Relaxed structures: P63mc AlN(10-10) on Pmc21 ScAlN2(100) [wurtzite (11-20)]

2 cells of AlN(10-10) on 1 of ScAlN2(100), with [0001] along [001]; the film is strained by −0.8% and −4.6% in the plane and +1.7% along its normal. The learned potential PET-MAD placed the film on the substrate, for up to three pairs of terminations. DFT then relaxed up to 6 Å on each side of the interface, with the rest of the substrate held and the rest of the film rigid, and the same atoms of each slab alone.

The interface (40 Al, 52 N and 12 Sc atoms), relaxed in r2SCAN+rVV10:
104
Lattice="4.9339 0 0 0 5.9155 0 0 0 51.2" pbc="T T F"
N 1.918 2.082 6.767
N 4.385 3.836 6.767
Al 0.166 2.229 7.076
Al 2.633 3.689 7.076
Sc 2.455 1.004 8.384
Sc 4.923 4.914 8.386
N 4.599 1.103 8.471
N 2.132 4.816 8.471
Al 0.088 2.025 10.126
N 1.971 2.114 10.074
N 4.437 3.802 10.073
Al 2.554 3.891 10.125
Sc 2.464 1.038 11.753
N 4.626 1.085 11.753
N 2.159 4.83 11.753
Sc 4.931 4.878 11.753
Al 0.092 2.013 13.414
N 1.97 2.132 13.414
N 4.437 3.784 13.414
Al 2.559 3.903 13.414
Sc 2.464 1.038 15.074
N 4.626 1.085 15.074
N 2.159 4.83 15.074
Sc 4.931 4.878 15.074
Al 0.092 2.013 16.735
N 1.97 2.132 16.735
N 4.437 3.784 16.735
Al 2.559 3.903 16.735
Sc 2.464 1.038 18.396
N 4.626 1.085 18.396
N 2.159 4.83 18.396
Sc 4.931 4.878 18.396
Al 0.092 2.013 20.057
N 1.97 2.132 20.057
N 4.437 3.784 20.057
Al 2.559 3.903 20.057
N 4.601 0.944 21.507
Sc 2.459 0.919 21.644
N 2.125 4.716 21.82
Sc 4.856 4.774 21.861
Al 0.069 1.707 23.178
N 1.909 1.891 23.395
N 4.345 3.407 23.429
Al 2.486 3.664 23.409
N 4.452 0.31 24.242
Sc 2.679 0.711 24.866
Sc 4.804 4.469 25.09
N 2.016 4.545 25.168
Al 2.248 4.423 27.026
N 3.946 1.485 27.16
N 4.079 4.437 27.174
Al 2.247 1.512 27.618
N 1.533 3.039 28.149
Al 4.597 2.968 28.068
N 1.546 5.871 28.118
Al 4.604 5.914 28.057
N 4.018 0.009 29.886
Al 2.143 2.998 29.948
N 4.014 2.963 29.894
Al 2.144 5.896 29.931
Al 4.599 1.485 30.844
Al 4.595 4.446 30.844
N 1.551 1.487 30.855
N 1.538 4.45 30.889
N 4.016 1.488 32.634
N 4.016 4.445 32.634
Al 2.139 1.488 32.651
Al 2.139 4.446 32.651
N 1.549 0.009 33.603
Al 4.606 0.009 33.587
N 1.549 2.967 33.603
Al 4.606 2.966 33.587
Al 2.139 0.009 35.383
N 4.016 0.009 35.367
Al 2.139 2.967 35.383
N 4.016 2.966 35.367
N 1.549 1.488 36.336
Al 4.606 1.488 36.319
N 1.549 4.446 36.336
Al 4.606 4.445 36.319
Al 2.139 1.488 38.115
N 4.016 1.488 38.099
Al 2.139 4.446 38.115
N 4.016 4.445 38.099
N 1.549 0.009 39.068
Al 4.606 0.009 39.051
N 1.549 2.967 39.068
Al 4.606 2.966 39.051
N 4.009 0.008 40.829
N 4.009 2.966 40.829
Al 2.129 0.008 40.854
Al 2.129 2.966 40.854
Al 4.62 1.487 41.743
Al 4.62 4.444 41.743
N 1.55 1.487 41.799
N 1.55 4.445 41.799
N 3.988 1.486 43.563
N 3.988 4.444 43.563
Al 2.114 1.486 43.657
Al 2.114 4.444 43.657
Al 4.734 0.008 44.282
Al 4.734 2.966 44.282
N 1.535 0.007 44.51
N 1.535 2.965 44.51

The strained slab of P63mc AlN(10-10) alone (28 Al and 28 N atoms), relaxed in r2SCAN+rVV10:
56
Lattice="4.9339 0 0 0 5.9155 0 0 0 30.72" pbc="T T F"
N 3.958 1.482 6.685
N 3.958 4.44 6.685
Al 2.226 1.482 6.923
Al 2.226 4.44 6.923
Al 4.537 0.003 7.54
Al 4.537 2.961 7.54
N 1.477 0.003 7.646
N 1.477 2.961 7.646
N 3.971 0.004 9.401
N 3.971 2.961 9.401
Al 2.105 0.004 9.46
Al 2.105 2.961 9.46
Al 4.551 1.482 10.348
Al 4.551 4.44 10.348
N 1.499 1.482 10.382
N 1.499 4.44 10.382
N 3.972 1.483 12.143
N 3.972 4.441 12.143
Al 2.095 1.483 12.159
Al 2.095 4.441 12.159
N 1.505 0.004 13.112
Al 4.562 0.004 13.095
N 1.505 2.962 13.112
Al 4.562 2.962 13.095
Al 2.095 0.004 14.892
N 3.972 0.004 14.875
Al 2.095 2.962 14.892
N 3.972 2.962 14.875
N 1.505 1.483 15.844
Al 4.562 1.483 15.828
N 1.505 4.441 15.844
Al 4.562 4.441 15.828
Al 2.095 1.483 17.624
N 3.972 1.483 17.607
Al 2.095 4.441 17.624
N 3.972 4.441 17.607
N 1.505 0.004 18.576
Al 4.562 0.004 18.56
N 1.505 2.962 18.576
Al 4.562 2.962 18.56
N 3.965 0.003 20.338
N 3.965 2.961 20.338
Al 2.085 0.003 20.363
Al 2.085 2.961 20.363
N 1.506 1.482 21.308
Al 4.576 1.482 21.251
N 1.506 4.44 21.308
Al 4.576 4.44 21.251
N 3.944 1.482 23.071
N 3.944 4.439 23.071
Al 2.07 1.481 23.166
Al 2.07 4.439 23.166
Al 4.69 0.003 23.79
Al 4.69 2.961 23.79
N 1.491 0.002 24.019
N 1.491 2.96 24.019

The interface (40 Al, 52 N and 12 Sc atoms), relaxed in r2SCAN+rVV10:
104
Lattice="4.9339 0 0 0 5.9155 0 0 0 51.2" pbc="T T F"
Sc 2.434 1.011 6.771
Sc 4.901 4.91 6.772
N 4.542 0.983 6.907
N 2.078 4.938 6.907
N 1.951 2.125 8.409
N 4.422 3.794 8.409
Al 0.052 1.985 8.451
Al 2.521 3.933 8.45
Sc 2.454 1.039 10.111
N 4.621 1.086 10.137
N 2.154 4.832 10.138
Sc 4.924 4.878 10.113
Al 0.092 2.013 11.775
N 1.97 2.132 11.775
N 4.437 3.784 11.775
Al 2.559 3.903 11.775
Sc 2.464 1.038 13.436
N 4.626 1.085 13.436
N 2.159 4.83 13.436
Sc 4.931 4.878 13.436
Al 0.092 2.013 15.097
N 1.97 2.132 15.097
N 4.437 3.784 15.097
Al 2.559 3.903 15.097
Sc 2.464 1.038 16.758
N 4.626 1.085 16.758
N 2.159 4.83 16.758
Sc 4.931 4.878 16.758
Al 0.092 2.013 18.419
N 1.97 2.132 18.419
N 4.437 3.784 18.419
Al 2.559 3.903 18.419
Sc 2.464 1.038 20.079
N 4.626 1.085 20.079
N 2.159 4.83 20.079
Sc 4.931 4.878 20.079
Al 0.101 2.056 21.653
N 1.968 2.157 21.676
N 4.452 3.836 21.826
Al 2.549 3.919 21.796
Sc 2.453 1.003 23.337
N 4.586 1.078 23.252
N 2.134 4.823 23.492
Sc 4.929 4.94 23.51
Al 0.167 2.25 24.555
N 1.905 2.176 24.763
Al 2.537 3.813 25.183
N 4.427 3.811 25.26
Al 0.141 3.917 27.049
N 2.008 3.954 27.026
N 1.993 0.938 27.264
Al 0.26 0.944 27.474
Al 2.583 2.456 28.008
N 4.464 2.477 28.082
N 4.463 5.339 28.093
Al 2.591 5.378 28.055
N 2.015 2.458 29.843
Al 0.142 2.457 29.887
Al 0.144 5.37 29.896
N 2.014 5.375 29.869
Al 2.595 0.962 30.791
N 4.483 0.958 30.814
Al 2.6 3.912 30.818
N 4.474 3.912 30.842
Al 0.138 0.957 32.609
N 2.014 0.956 32.593
Al 0.138 3.914 32.609
N 2.014 3.914 32.593
Al 2.605 2.435 33.545
Al 2.605 5.393 33.545
N 4.482 2.436 33.561
N 4.482 5.394 33.561
Al 0.138 2.436 35.341
N 2.014 2.435 35.325
Al 0.138 5.393 35.341
N 2.014 5.393 35.325
Al 2.605 0.956 36.277
N 4.482 0.957 36.294
Al 2.605 3.914 36.277
N 4.482 3.915 36.294
Al 0.138 0.957 38.073
N 2.014 0.956 38.057
Al 0.138 3.914 38.073
N 2.014 3.914 38.057
Al 2.605 2.435 39.009
N 4.482 2.436 39.026
Al 2.605 5.393 39.009
N 4.482 5.394 39.026
Al 0.128 2.435 40.812
N 2.008 2.434 40.787
Al 0.128 5.392 40.812
N 2.008 5.392 40.787
Al 2.619 0.956 41.701
Al 2.619 3.913 41.701
N 4.483 0.956 41.758
N 4.483 3.913 41.758
N 1.987 0.955 43.521
N 1.987 3.913 43.521
Al 0.112 0.955 43.615
Al 0.112 3.913 43.615
Al 2.733 2.434 44.24
Al 2.733 5.392 44.24
N 4.467 2.433 44.468
N 4.467 5.391 44.468
